Relaxed point defects in PtCa (P63/mmc)

Each is one defect in a periodic cell, named by the atoms that it adds and removes. Nearby atoms may have rearranged, and its site needn't be the most stable one. Unless it was free, the lattice is the bulk crystal's, which may come from another functional.

One Ca vacancy (Ca23Pt24), relaxed in r2SCAN:
47
Lattice="9.0869 0 -5.3866 -4.5435 7.8695 -5.3866 4.5435 7.8695 5.3866" pbc="T T T"
Pt 4.539 7.765 -8.109
Ca 2.341 9.231 -6.879
Ca 6.738 9.216 -6.879
Ca 4.529 5.238 -6.733
Pt 6.723 3.983 -5.358
Pt -0.002 7.898 -5.394
Pt 4.509 7.893 -5.403
Pt 9.063 7.853 -5.394
Pt 6.812 11.762 -5.403
Pt 9.092 15.635 -5.358
Ca 6.763 6.609 -4.059
Ca 0.07 10.512 -4.059
Ca 4.543 10.493 -4.054
Ca 6.797 14.357 -4.059
Ca 4.473 2.643 -4.021
Ca -2.254 6.488 -4.021
Ca 2.24 6.576 -4.04
Ca 9.087 10.456 -4.04
Pt 4.546 0.029 -2.686
Pt 2.234 3.953 -2.677
Pt 6.727 3.991 -2.722
Pt -0.026 7.857 -2.686
Pt 4.516 7.895 -2.694
Pt 9.111 7.853 -2.686
Pt 2.308 11.815 -2.694
Pt 6.807 11.768 -2.694
Pt 11.362 11.762 -2.677
Ca 9.095 5.162 -1.492
Ca 4.543 5.263 -1.347
Ca 2.258 9.173 -1.347
Ca 6.829 9.173 -1.347
Ca 0.014 13.108 -1.347
Ca 4.543 13.132 -1.347
Ca 2.203 1.361 -1.201
Ca -0.009 5.162 -1.201
Ca 11.436 9.216 -1.201
Pt 2.36 3.991 0.029
Pt 6.853 3.953 -0.017
Pt 4.571 7.895 0
Pt 9.113 7.857 -0.007
Pt 2.28 11.768 0
Pt 6.779 11.815 0
Ca 6.847 6.576 1.347
Ca 2.324 6.609 1.366
Ca 4.543 10.493 1.361
Pt 2.364 3.983 2.664
Pt 4.578 7.893 2.71

One Pt vacancy (Ca24Pt23), relaxed in r2SCAN:
47
Lattice="9.0869 0 -5.3866 -4.5435 7.8695 -5.3866 4.5435 7.8695 5.3866" pbc="T T T"
Pt 4.543 7.87 -8.009
Ca 4.556 5.216 -6.697
Ca 2.239 9.185 -6.697
Ca 6.835 9.207 -6.697
Pt 2.272 3.935 -5.387
Pt 6.848 3.887 -5.383
Pt -0.058 7.865 -5.383
Pt 4.543 7.87 -5.35
Pt 6.84 11.856 -5.383
Ca 4.566 2.612 -4.047
Ca 9.092 2.593 -3.981
Ca 6.836 6.537 -4.03
Ca -2.3 6.568 -3.981
Ca 2.244 6.55 -4.03
Ca -0.022 10.479 -4.047
Ca 4.551 10.521 -4.03
Ca 9.086 10.518 -4.047
Ca 6.838 14.447 -3.981
Pt 4.543 0 -2.693
Pt -2.272 3.935 -2.693
Pt 2.271 3.91 -2.7
Pt 6.837 3.921 -2.687
Pt -0.022 7.858 -2.687
Pt 4.543 7.87 -2.693
Pt 9.109 7.881 -2.7
Pt 2.25 11.818 -2.7
Pt 6.816 11.829 -2.687
Ca 2.249 1.292 -1.406
Ca 4.536 5.218 -1.357
Ca 2.251 9.202 -1.357
Ca 6.843 9.189 -1.357
Ca 11.387 9.171 -1.406
Ca -0.005 13.146 -1.406
Ca 0.001 5.221 -1.34
Ca 9.108 5.26 -1.34
Ca 4.521 13.127 -1.34
Pt 2.247 3.883 -0.004
Pt 6.815 3.935 0
Pt 0 7.87 0
Pt 4.543 7.87 -0.036
Pt 9.145 7.874 -0.004
Pt 2.239 11.852 -0.004
Ca 2.252 6.532 1.311
Ca 6.848 6.554 1.311
Ca 4.531 10.523 1.311
Pt 4.543 7.87 2.622
Pt 2.272 3.935 2.693
